Relaxed structures: Ibam SiSe2(110) on P41212 MgAs4(101)

6 cells of SiSe2(110) on 2 of MgAs4(101), with [1-10] along [010]; the film is strained by −4.6% and −4.9% in the plane and +1.1% along its normal. The learned potential PET-MAD placed the film on the substrate, for up to three pairs of terminations. DFT then relaxed up to 6 Å on each side of the interface, with the rest of the substrate held and the rest of the film rigid, and the same atoms of each slab alone.

The interface (160 As, 40 Mg, 96 Se and 48 Si atoms), relaxed in r2SCAN+rVV10:
344
Lattice="10.801 0 0 0 16.7407 0 0 0 60.48" pbc="T T F"
As 5.225 2.978 7.238
As 10.625 2.978 7.238
Mg 0.984 0.729 7.524
Mg 6.385 0.729 7.524
As 3.163 6.896 7.97
As 8.563 6.896 7.97
As 4.896 15.334 8.024
As 10.297 15.334 8.024
Mg 1.516 4.723 8.255
Mg 6.917 4.723 8.255
As 0.354 9.462 8.439
As 5.755 9.462 8.439
As 3.266 0.215 8.792
As 8.667 0.215 8.792
As 5.265 11.658 8.922
As 10.666 11.658 8.922
As 1.867 12.971 9.364
As 7.267 12.971 9.364
As 4.599 2.192 9.468
As 10 2.192 9.468
As 4.891 6.103 9.48
As 10.292 6.103 9.48
As 2.426 8.657 9.481
As 7.827 8.657 9.481
As 2.619 3.394 10.197
As 8.019 3.394 10.197
As 0.437 14.798 10.21
As 5.837 14.798 10.21
As 0.49 7.893 10.79
As 5.891 7.893 10.79
As 2.222 16.315 10.894
As 7.622 16.315 10.894
Mg 4.312 10.128 11.116
Mg 9.713 10.128 11.116
As 3.618 5.212 11.386
As 9.018 5.212 11.386
As 2.816 12.314 11.495
As 8.217 12.314 11.495
Mg 1.041 1.891 11.688
Mg 6.442 1.891 11.688
Mg 3.815 14.707 12.358
Mg 9.216 14.707 12.358
As 0.124 4.321 12.547
As 5.524 4.321 12.547
As 0.946 11.466 12.777
As 6.346 11.466 12.777
Mg 1.634 6.549 12.945
Mg 7.035 6.549 12.945
As 4.862 0.358 13.198
As 10.263 0.358 13.198
As 3.238 8.728 13.198
As 8.639 8.728 13.198
As 3.061 1.871 13.812
As 8.461 1.871 13.812
As 5.277 13.215 14.084
As 10.677 13.215 14.084
As 1.754 14.674 14.536
As 7.155 14.674 14.536
As 5.04 7.905 14.609
As 10.44 7.905 14.609
As 2.34 10.503 14.578
As 7.74 10.503 14.578
As 4.455 3.734 14.65
As 9.855 3.734 14.65
As 2.577 5.192 15.103
As 7.977 5.192 15.103
As 0.361 16.536 15.374
As 5.761 16.536 15.374
As 2.162 1.309 15.988
As 7.563 1.309 15.988
As 0.538 9.679 15.988
As 5.939 9.679 15.988
Mg 4.334 11.858 16.241
Mg 9.735 11.858 16.241
As 3.646 6.942 16.41
As 9.047 6.942 16.41
As 2.824 14.087 16.64
As 8.224 14.087 16.64
Mg 1.066 3.671 16.779
Mg 6.467 3.671 16.779
Mg 3.766 16.479 17.519
Mg 9.167 16.479 17.519
As 0.124 6.063 17.659
As 5.524 6.063 17.659
As 0.946 13.208 17.889
As 6.346 13.208 17.889
Mg 1.634 8.292 18.057
Mg 7.035 8.292 18.057
As 4.862 2.1 18.31
As 10.263 2.1 18.31
As 3.238 10.47 18.31
As 8.639 10.47 18.31
As 3.061 3.614 18.924
As 8.461 3.614 18.924
As 5.277 14.957 19.196
As 10.677 14.957 19.196
As 1.754 16.416 19.648
As 7.155 16.416 19.648
As 5.04 9.647 19.721
As 10.44 9.647 19.721
As 2.34 12.245 19.689
As 7.74 12.245 19.689
As 4.455 5.476 19.762
As 9.855 5.476 19.762
As 2.577 6.935 20.214
As 7.977 6.935 20.214
As 0.361 1.537 20.486
As 5.761 1.537 20.486
As 2.162 3.051 21.1
As 7.563 3.051 21.1
As 0.538 11.422 21.1
As 5.939 11.422 21.1
Mg 4.334 13.6 21.353
Mg 9.735 13.6 21.353
As 3.646 8.684 21.521
As 9.047 8.684 21.521
As 2.824 15.829 21.751
As 8.224 15.829 21.751
Mg 1.066 5.413 21.891
Mg 6.467 5.413 21.891
Mg 3.766 1.48 22.631
Mg 9.167 1.48 22.631
As 0.124 7.805 22.77
As 5.524 7.805 22.77
As 0.946 14.95 23
As 6.346 14.95 23
Mg 1.634 10.034 23.169
Mg 7.035 10.034 23.169
As 4.862 3.843 23.422
As 10.263 3.843 23.422
As 3.238 12.213 23.422
As 8.639 12.213 23.422
As 3.061 5.356 24.036
As 8.461 5.356 24.036
As 5.277 16.699 24.307
As 10.677 16.699 24.307
As 1.754 1.417 24.76
As 7.155 1.417 24.76
As 5.04 11.389 24.832
As 10.44 11.389 24.832
As 2.34 13.987 24.801
As 7.74 13.987 24.801
As 4.455 7.218 24.874
As 9.855 7.218 24.874
As 2.577 8.677 25.326
As 7.977 8.677 25.326
As 0.361 3.28 25.598
As 5.761 3.28 25.598
As 2.162 4.793 26.212
As 7.563 4.793 26.212
As 0.538 13.164 26.212
As 5.939 13.164 26.212
Mg 4.334 15.342 26.465
Mg 9.735 15.342 26.465
As 3.646 10.426 26.633
As 9.047 10.426 26.633
As 2.826 0.806 26.843
As 8.247 0.807 26.839
Mg 1.106 7.159 27.07
Mg 6.52 7.166 27.061
Mg 3.75 3.239 27.691
Mg 9.144 3.245 27.738
As 0.1 9.548 27.926
As 5.497 9.54 27.916
As 0.915 16.699 28.048
As 6.333 16.67 28.006
Mg 1.607 11.715 28.282
Mg 7.041 11.686 28.272
As 4.911 5.562 28.5
As 10.312 5.567 28.589
As 3.134 13.956 28.592
As 8.618 13.92 28.664
As 5.276 1.707 29.22
As 3.116 7.062 29.19
As 8.522 7.096 29.233
As 10.728 1.767 29.275
As 5.104 13.146 29.84
As 1.909 3.031 29.894
As 7.223 2.971 29.912
As 7.6 15.746 29.906
As 2.225 15.792 29.93
As 4.511 8.906 30.045
As 10.578 13.251 30.028
As 9.928 8.942 30.073
As 5.932 4.958 30.606
As 2.509 10.199 30.567
As 7.941 10.259 30.569
As 0.576 4.955 30.695
As 3.073 12.406 30.973
As 8.499 12.468 31.04
Mg 4.271 0.403 31.247
Mg 9.552 0.474 31.228
As 5.823 14.881 31.323
As 2.242 6.579 31.397
As 7.578 6.557 31.404
As 0.479 15.06 31.479
As 7.843 2.249 32.132
As 2.689 2.317 32.06
Mg 9.11 4.492 32.077
Mg 3.822 4.592 32.202
Se 5.537 10.105 33.543
Se 0.014 7.966 33.797
Se 5.817 16.636 33.886
Se 0.322 1.519 33.998
Se 5.562 4.792 34.384
Se 0.036 13.212 34.429
Se 3.68 13.385 34.42
Se 9.083 4.722 34.809
Se 7.172 13.258 34.83
Si 5.35 11.902 34.904
Si 5.434 14.706 35.034
Se 1.763 4.843 35.063
Si 10.769 6.235 35.232
Si 0.064 3.337 35.293
Se 3.444 7.763 35.493
Si 5.25 9.161 35.592
Se 8.802 10.349 35.745
Se 3.503 1.972 35.839
Si 10.592 8.964 35.841
Se 8.854 16.043 35.883
Si 5.37 0.671 35.985
Si 5.103 6.335 36.035
Si 10.667 0.65 36.061
Si 5.151 3.461 36.226
Si 10.507 11.782 36.161
Si 10.547 14.572 36.225
Se 6.867 7.718 36.323
Se 1.465 10.376 36.45
Se 6.926 2.15 36.741
Se 1.506 15.934 36.669
Se 5.096 10.945 36.975
Se 5.208 15.508 37.186
Se 10.522 7.2 37.278
Se 10.63 2.493 37.4
Se 4.74 4.999 37.836
Se 10.167 13.14 37.942
Se 3.056 2.079 39.405
Se 8.456 4.869 39.405
Se 3.056 7.659 39.405
Se 8.456 10.449 39.405
Se 3.056 13.239 39.405
Se 8.456 16.029 39.405
Se 6.451 2.092 40.712
Se 1.05 4.882 40.712
Se 6.451 7.672 40.712
Se 1.05 10.462 40.712
Se 6.451 13.252 40.712
Se 1.05 16.043 40.712
Si 2.771 0.693 41.176
Si 8.156 0.679 41.167
Si 2.756 3.469 41.167
Si 8.171 3.483 41.176
Si 2.771 6.273 41.176
Si 8.156 6.259 41.167
Si 2.756 9.049 41.167
Si 8.171 9.063 41.176
Si 8.156 11.839 41.167
Si 2.771 11.854 41.176
Si 2.756 14.629 41.167
Si 8.171 14.644 41.176
Se 9.875 2.069 41.636
Se 4.475 4.859 41.636
Se 9.875 7.649 41.636
Se 4.475 10.439 41.636
Se 9.875 13.229 41.636
Se 4.475 16.019 41.636
Se 2.47 2.084 42.938
Se 7.871 4.874 42.938
Se 2.47 7.664 42.938
Se 7.871 10.454 42.938
Se 2.47 13.244 42.938
Se 7.871 16.034 42.938
Se 6.077 2.079 44.56
Se 0.676 4.869 44.56
Se 6.077 7.659 44.56
Se 0.676 10.449 44.56
Se 6.077 13.239 44.56
Se 0.676 16.029 44.56
Se 9.472 2.092 45.868
Se 4.071 4.882 45.868
Se 9.472 7.672 45.868
Se 4.071 10.462 45.868
Se 9.472 13.252 45.868
Se 4.071 16.043 45.868
Si 0.376 0.679 46.323
Si 5.792 0.693 46.332
Si 0.391 3.483 46.332
Si 5.776 3.469 46.323
Si 0.376 6.259 46.323
Si 5.792 6.273 46.332
Si 5.776 9.049 46.323
Si 0.391 9.063 46.332
Si 0.376 11.839 46.323
Si 5.792 11.854 46.332
Si 0.391 14.644 46.332
Si 5.776 14.629 46.323
Se 2.095 2.069 46.791
Se 7.495 4.859 46.791
Se 2.095 7.649 46.791
Se 7.495 10.439 46.791
Se 2.095 13.229 46.791
Se 7.495 16.019 46.791
Se 5.491 2.084 48.094
Se 0.091 4.874 48.094
Se 5.491 7.664 48.094
Se 0.091 10.454 48.094
Se 5.491 13.244 48.094
Se 0.091 16.034 48.094
Se 9.099 2.069 49.732
Se 3.698 4.859 49.732
Se 9.099 7.649 49.732
Se 3.698 10.439 49.732
Se 9.099 13.229 49.732
Se 3.698 16.019 49.732
Se 1.729 2.067 51.156
Se 7.129 4.857 51.156
Se 1.729 7.647 51.156
Se 7.129 10.437 51.156
Se 1.729 13.227 51.156
Se 7.129 16.017 51.156
Si 3.471 0.669 51.504
Si 8.87 0.677 51.505
Si 3.47 3.468 51.505
Si 8.871 3.459 51.504
Si 3.471 6.249 51.504
Si 8.87 6.258 51.505
Si 3.47 9.048 51.505
Si 8.871 9.039 51.504
Si 3.471 11.829 51.504
Si 8.87 11.838 51.505
Si 3.47 14.628 51.505
Si 8.871 14.62 51.504
Se 5.208 2.067 51.865
Se 10.609 4.858 51.865
Se 5.208 7.648 51.865
Se 10.609 10.438 51.865
Se 5.208 13.228 51.865
Se 10.609 16.018 51.865
Se 8.64 2.068 53.274
Se 3.24 4.858 53.274
Se 8.64 7.648 53.274
Se 3.24 10.438 53.274
Se 8.64 13.229 53.274
Se 3.24 16.019 53.274

The strained slab of Ibam SiSe2(110) alone (96 Se and 48 Si atoms), relaxed in r2SCAN+rVV10:
144
Lattice="10.801 0 0 0 16.7407 0 0 0 33.6" pbc="T T F"
Se 0.144 1.645 7.032
Se 0.145 8.093 7.033
Se 5.547 10.015 7.03
Se 5.547 16.465 7.031
Se 5.418 4.868 7.685
Se 0.018 13.239 7.684
Se 9.046 4.87 7.906
Se 3.648 13.24 7.901
Se 1.754 4.868 8.125
Se 7.157 13.239 8.121
Si 10.781 3.467 8.353
Si 10.782 6.271 8.354
Si 5.383 11.838 8.35
Si 5.383 14.642 8.35
Si 5.322 0.636 9.109
Si 10.722 0.732 9.109
Se 3.492 1.982 9.089
Se 3.493 7.756 9.088
Si 10.722 9.006 9.11
Si 5.322 9.102 9.108
Se 8.893 10.353 9.088
Se 8.893 16.126 9.087
Si 5.168 3.46 9.446
Si 5.168 6.278 9.444
Si 10.569 11.831 9.445
Si 10.569 14.648 9.444
Se 6.95 2.086 9.761
Se 6.951 7.652 9.758
Se 1.55 10.457 9.761
Se 1.55 16.022 9.757
Se 10.638 2.554 10.449
Se 10.638 7.184 10.449
Se 5.238 10.925 10.446
Se 5.238 15.553 10.446
Se 4.821 4.87 11.187
Se 10.221 13.24 11.187
Se 3.082 2.078 12.697
Se 8.483 4.868 12.697
Se 3.082 7.658 12.697
Se 8.483 10.448 12.697
Se 3.082 13.239 12.697
Se 8.483 16.029 12.697
Se 6.477 2.091 14.005
Se 1.077 4.882 14.005
Se 6.477 7.672 14.005
Se 1.077 10.462 14.005
Se 6.477 13.252 14.005
Se 1.077 16.042 14.005
Si 2.797 0.693 14.469
Si 8.182 0.678 14.46
Si 2.782 3.468 14.46
Si 8.198 3.483 14.469
Si 2.797 6.273 14.469
Si 8.182 6.259 14.46
Si 2.782 9.049 14.46
Si 8.198 9.063 14.469
Si 8.182 11.839 14.46
Si 2.797 11.853 14.469
Si 2.782 14.629 14.46
Si 8.198 14.643 14.469
Se 9.901 2.068 14.928
Se 4.501 4.859 14.928
Se 9.901 7.649 14.928
Se 4.501 10.439 14.928
Se 9.901 13.229 14.928
Se 4.501 16.019 14.928
Se 2.497 2.083 16.231
Se 7.897 4.873 16.231
Se 2.497 7.663 16.231
Se 7.897 10.453 16.231
Se 2.497 13.244 16.231
Se 7.897 16.034 16.231
Se 6.103 2.078 17.853
Se 0.703 4.868 17.853
Se 6.103 7.658 17.853
Se 0.703 10.448 17.853
Se 6.103 13.239 17.853
Se 0.703 16.029 17.853
Se 9.498 2.091 19.16
Se 4.097 4.882 19.16
Se 9.498 7.672 19.16
Se 4.097 10.462 19.16
Se 9.498 13.252 19.16
Se 4.097 16.042 19.16
Si 0.402 0.678 19.616
Si 5.818 0.693 19.625
Si 0.417 3.483 19.625
Si 5.803 3.468 19.616
Si 0.402 6.259 19.616
Si 5.818 6.273 19.625
Si 5.803 9.049 19.616
Si 0.417 9.063 19.625
Si 0.402 11.839 19.616
Si 5.818 11.853 19.625
Si 0.417 14.643 19.625
Si 5.803 14.629 19.616
Se 2.121 2.068 20.084
Se 7.522 4.859 20.084
Se 2.121 7.649 20.084
Se 7.522 10.439 20.084
Se 2.121 13.229 20.084
Se 7.522 16.019 20.084
Se 5.518 2.083 21.386
Se 0.117 4.873 21.386
Se 5.518 7.663 21.386
Se 0.117 10.453 21.386
Se 5.518 13.244 21.386
Se 0.117 16.034 21.386
Se 9.125 2.068 23.025
Se 3.725 4.858 23.025
Se 9.125 7.648 23.025
Se 3.725 10.439 23.025
Se 9.125 13.229 23.025
Se 3.725 16.019 23.025
Se 1.755 2.066 24.448
Se 7.155 4.856 24.448
Se 1.755 7.646 24.448
Se 7.155 10.436 24.448
Se 1.755 13.226 24.448
Se 7.155 16.017 24.448
Si 3.497 0.669 24.797
Si 8.896 0.677 24.797
Si 3.496 3.467 24.797
Si 8.898 3.459 24.797
Si 3.497 6.249 24.797
Si 8.896 6.257 24.797
Si 3.496 9.047 24.797
Si 8.898 9.039 24.797
Si 3.497 11.829 24.797
Si 8.896 11.837 24.797
Si 3.496 14.628 24.797
Si 8.898 14.619 24.797
Se 5.235 2.067 25.158
Se 10.635 4.857 25.158
Se 5.235 7.647 25.158
Se 10.635 10.437 25.158
Se 5.235 13.227 25.158
Se 10.635 16.018 25.158
Se 8.666 2.068 26.566
Se 3.266 4.858 26.566
Se 8.666 7.648 26.566
Se 3.266 10.438 26.566
Se 8.666 13.228 26.566
Se 3.266 16.018 26.566

The interface (160 As, 40 Mg, 96 Se and 48 Si atoms), relaxed in r2SCAN+rVV10:
344
Lattice="10.801 0 0 0 16.7407 0 0 0 60.48" pbc="T T F"
As 2.727 11.037 6.536
As 8.127 11.037 6.536
Mg 4.22 9.069 7.258
Mg 9.62 9.069 7.258
As 1.197 9.936 7.994
As 6.597 9.936 7.994
Mg 3.658 12.963 8.1
Mg 9.058 12.963 8.1
As 3.239 6.933 8.432
As 8.64 6.933 8.432
As 4.88 15.348 8.405
As 10.28 15.348 8.405
As 3.118 0.174 9.025
As 8.518 0.174 9.025
As 5.343 11.444 9.42
As 10.744 11.444 9.42
As 5.087 6.097 9.801
As 10.488 6.097 9.801
As 2.398 8.735 9.832
As 7.798 8.735 9.832
As 1.705 12.967 9.929
As 7.105 12.967 9.929
As 4.491 1.956 9.965
As 9.892 1.956 9.965
As 2.69 3.366 10.345
As 8.09 3.366 10.345
As 0.285 14.821 10.625
As 5.686 14.821 10.625
As 0.562 7.895 11.179
As 5.962 7.895 11.179
As 2.109 16.323 11.184
As 7.509 16.323 11.184
Mg 4.353 10.053 11.481
Mg 9.754 10.053 11.481
As 3.65 5.179 11.614
As 9.051 5.179 11.614
As 2.854 12.335 11.949
As 8.255 12.335 11.949
Mg 1.023 1.908 11.982
Mg 6.423 1.908 11.982
Mg 3.733 14.776 12.731
Mg 9.134 14.776 12.731
As 0.124 4.321 12.882
As 5.524 4.321 12.882
As 0.946 11.466 13.112
As 6.346 11.466 13.112
Mg 1.634 6.549 13.28
Mg 7.035 6.549 13.28
As 4.862 0.358 13.533
As 10.263 0.358 13.533
As 3.238 8.728 13.534
As 8.639 8.728 13.534
As 3.061 1.871 14.148
As 8.461 1.871 14.148
As 5.277 13.215 14.419
As 10.677 13.215 14.419
As 5.04 7.905 14.944
As 10.44 7.905 14.944
As 2.34 10.503 14.913
As 7.74 10.503 14.913
As 1.754 14.674 14.872
As 7.155 14.674 14.872
As 4.455 3.734 14.985
As 9.855 3.734 14.985
As 2.577 5.192 15.438
As 7.977 5.192 15.438
As 0.361 16.536 15.709
As 5.761 16.536 15.709
As 2.162 1.309 16.324
As 7.563 1.309 16.324
As 0.538 9.679 16.323
As 5.939 9.679 16.323
Mg 4.334 11.858 16.577
Mg 9.735 11.858 16.577
As 3.646 6.942 16.745
As 9.047 6.942 16.745
As 2.824 14.087 16.975
As 8.224 14.087 16.975
Mg 1.066 3.671 17.114
Mg 6.467 3.671 17.114
Mg 3.766 16.479 17.855
Mg 9.167 16.479 17.855
As 0.124 6.063 17.994
As 5.524 6.063 17.994
As 0.946 13.208 18.224
As 6.346 13.208 18.224
Mg 1.634 8.292 18.392
Mg 7.035 8.292 18.392
As 4.862 2.1 18.645
As 10.263 2.1 18.645
As 3.238 10.47 18.645
As 8.639 10.47 18.645
As 3.061 3.614 19.259
As 8.461 3.614 19.259
As 5.277 14.957 19.531
As 10.677 14.957 19.531
As 2.34 12.245 20.025
As 7.74 12.245 20.025
As 1.754 16.416 19.983
As 7.155 16.416 19.983
As 4.455 5.476 20.097
As 9.855 5.476 20.097
As 5.04 9.647 20.056
As 10.44 9.647 20.056
As 2.577 6.935 20.55
As 7.977 6.935 20.55
As 0.361 1.537 20.821
As 5.761 1.537 20.821
As 2.162 3.051 21.435
As 7.563 3.051 21.435
As 0.538 11.422 21.435
As 5.939 11.422 21.435
Mg 4.334 13.6 21.688
Mg 9.735 13.6 21.688
As 3.646 8.684 21.857
As 9.047 8.684 21.857
As 2.824 15.829 22.087
As 8.224 15.829 22.087
Mg 1.066 5.413 22.226
Mg 6.467 5.413 22.226
Mg 3.766 1.48 22.966
Mg 9.167 1.48 22.966
As 0.124 7.805 23.106
As 5.524 7.805 23.106
As 0.946 14.95 23.336
As 6.346 14.95 23.336
Mg 1.634 10.034 23.504
Mg 7.035 10.034 23.504
As 4.862 3.843 23.757
As 10.263 3.843 23.757
As 3.238 12.213 23.757
As 8.639 12.213 23.757
As 3.061 5.356 24.371
As 8.461 5.356 24.371
As 5.277 16.699 24.643
As 10.677 16.699 24.643
As 1.754 1.417 25.095
As 7.155 1.417 25.095
As 2.34 13.987 25.136
As 7.74 13.987 25.136
As 4.455 7.218 25.209
As 9.855 7.218 25.209
As 5.04 11.389 25.168
As 10.44 11.389 25.168
As 2.577 8.677 25.661
As 7.977 8.677 25.661
As 0.361 3.28 25.933
As 5.761 3.28 25.933
As 2.162 4.793 26.547
As 7.563 4.793 26.547
As 0.538 13.164 26.547
As 5.939 13.164 26.547
Mg 4.334 15.342 26.8
Mg 9.735 15.342 26.8
As 3.646 10.426 26.968
As 9.047 10.426 26.968
As 2.822 0.821 27.227
As 8.235 0.831 27.21
Mg 1.028 7.119 27.335
Mg 6.425 7.122 27.34
Mg 3.777 3.235 28.052
Mg 9.176 3.23 28.059
As 0.143 9.532 28.156
As 5.534 9.541 28.169
As 6.38 16.64 28.466
As 0.948 16.677 28.504
Mg 1.668 11.819 28.599
Mg 7.026 11.823 28.603
As 10.238 5.529 28.918
As 4.789 5.561 28.922
As 3.239 14.025 28.921
As 8.639 13.979 28.901
As 8.389 7.022 29.472
As 2.955 7.074 29.523
As 5.315 1.577 29.921
As 10.748 1.669 29.929
As 6.947 3.196 29.862
As 1.622 3.253 29.925
As 4.415 8.913 30.213
As 9.805 8.889 30.177
As 10.509 13.131 30.205
As 5.099 13.244 30.267
As 2.338 15.775 30.346
As 7.8 15.793 30.301
As 7.988 10.388 30.644
As 2.651 10.45 30.713
As 5.712 4.917 31.097
As 0.35 4.975 31.133
As 7.615 6.359 31.676
As 2.174 6.512 31.749
As 0.454 14.911 31.676
As 5.875 15.083 31.672
Mg 6.449 8.734 32.024
As 9.233 11.969 31.97
Mg 0.944 8.909 32.058
As 3.909 12.033 32.052
Mg 1.516 12.911 33.024
Mg 7.112 13.191 32.99
As 5.747 11.002 33.177
As 10.732 10.893 33.484
Se 8.598 1.718 34.202
Se 8.671 8.339 34.364
Se 3.308 16.323 34.487
Se 3.191 10.142 34.855
Se 3.062 5.142 34.97
Se 6.648 4.977 35.051
Se 10.169 5.031 35.158
Se 8.74 13.332 35.209
Si 8.428 3.605 35.445
Si 8.375 6.392 35.514
Se 1.387 13.344 35.767
Se 4.877 13.31 36.142
Si 3.146 14.779 36.124
Se 1.2 2.132 36.155
Si 8.42 0.903 36.329
Si 3.098 11.89 36.266
Si 3.019 0.806 36.391
Se 6.609 16.254 36.401
Si 8.44 9.096 36.524
Si 2.846 3.612 36.626
Se 1.061 7.8 36.593
Se 6.619 10.467 36.572
Se 4.675 2.284 36.865
Si 2.786 6.356 36.864
Si 2.855 9.157 36.871
Si 8.291 14.829 36.89
Si 8.31 11.91 36.979
Se 10.048 16.246 37.112
Se 4.531 7.714 37.383
Se 10.029 10.496 37.374
Se 8.337 2.775 37.587
Se 8.268 7.164 37.685
Se 2.9 15.974 38.034
Se 2.823 10.92 38.311
Se 2.453 4.831 38.5
Se 7.985 13.419 38.646
Se 0.814 2.221 40.104
Se 6.214 5.011 40.104
Se 0.814 7.801 40.104
Se 6.214 10.592 40.104
Se 0.814 13.382 40.104
Se 6.214 16.172 40.104
Se 4.209 2.235 41.411
Se 9.609 5.025 41.411
Se 4.209 7.815 41.411
Se 9.609 10.605 41.411
Se 4.209 13.395 41.411
Se 9.609 16.185 41.411
Si 0.528 0.836 41.875
Si 5.914 0.821 41.867
Si 0.513 3.612 41.867
Si 5.929 3.626 41.875
Si 0.528 6.416 41.875
Si 5.914 6.402 41.867
Si 0.513 9.192 41.867
Si 5.929 9.206 41.875
Si 0.528 11.996 41.875
Si 5.914 11.982 41.867
Si 0.513 14.772 41.867
Si 5.929 14.786 41.875
Se 7.633 2.212 42.335
Se 2.232 5.002 42.335
Se 7.633 7.792 42.335
Se 2.232 10.582 42.335
Se 7.633 13.372 42.335
Se 2.232 16.162 42.335
Se 0.228 2.226 43.637
Se 5.629 5.016 43.637
Se 0.228 7.806 43.637
Se 5.629 10.597 43.637
Se 0.228 13.387 43.637
Se 5.629 16.177 43.637
Se 3.834 2.221 45.259
Se 9.235 5.011 45.259
Se 3.834 7.801 45.259
Se 9.235 10.592 45.259
Se 3.834 13.382 45.259
Se 9.235 16.172 45.259
Se 7.229 2.235 46.567
Se 1.829 5.025 46.567
Se 7.229 7.815 46.567
Se 1.829 10.605 46.567
Se 7.229 13.395 46.567
Se 1.829 16.185 46.567
Si 3.549 0.836 47.031
Si 8.935 0.821 47.022
Si 3.534 3.612 47.022
Si 8.95 3.626 47.031
Si 3.549 6.416 47.031
Si 8.935 6.402 47.022
Si 3.534 9.192 47.022
Si 8.95 9.206 47.031
Si 3.549 11.996 47.031
Si 8.935 11.982 47.022
Si 3.534 14.772 47.022
Si 8.95 14.786 47.031
Se 10.654 2.212 47.49
Se 5.253 5.002 47.49
Se 10.654 7.792 47.49
Se 5.253 10.582 47.49
Se 10.654 13.372 47.49
Se 5.253 16.162 47.49
Se 3.249 2.226 48.793
Se 8.649 5.016 48.793
Se 3.249 7.806 48.793
Se 8.649 10.597 48.793
Se 3.249 13.387 48.793
Se 8.649 16.177 48.793
Se 6.857 2.211 50.431
Se 1.456 5.001 50.431
Se 6.857 7.792 50.431
Se 1.456 10.582 50.431
Se 6.857 13.372 50.431
Se 1.456 16.162 50.431
Se 10.287 2.209 51.855
Se 4.887 4.999 51.855
Se 10.287 7.789 51.855
Se 4.887 10.579 51.855
Se 10.287 13.37 51.855
Se 4.887 16.16 51.855
Si 1.229 0.812 52.203
Si 6.628 0.82 52.204
Si 1.227 3.61 52.204
Si 6.629 3.602 52.203
Si 1.229 6.392 52.203
Si 6.628 6.4 52.204
Si 1.227 9.19 52.204
Si 6.629 9.182 52.203
Si 1.229 11.972 52.203
Si 6.628 11.98 52.204
Si 1.227 14.771 52.204
Si 6.629 14.762 52.203
Se 2.966 2.21 52.565
Se 8.367 5 52.565
Se 2.966 7.79 52.565
Se 8.367 10.58 52.565
Se 2.966 13.37 52.565
Se 8.367 16.161 52.565
Se 6.398 2.211 53.973
Se 0.997 5.001 53.973
Se 6.398 7.791 53.973
Se 0.997 10.581 53.973
Se 6.398 13.371 53.973
Se 0.997 16.161 53.973
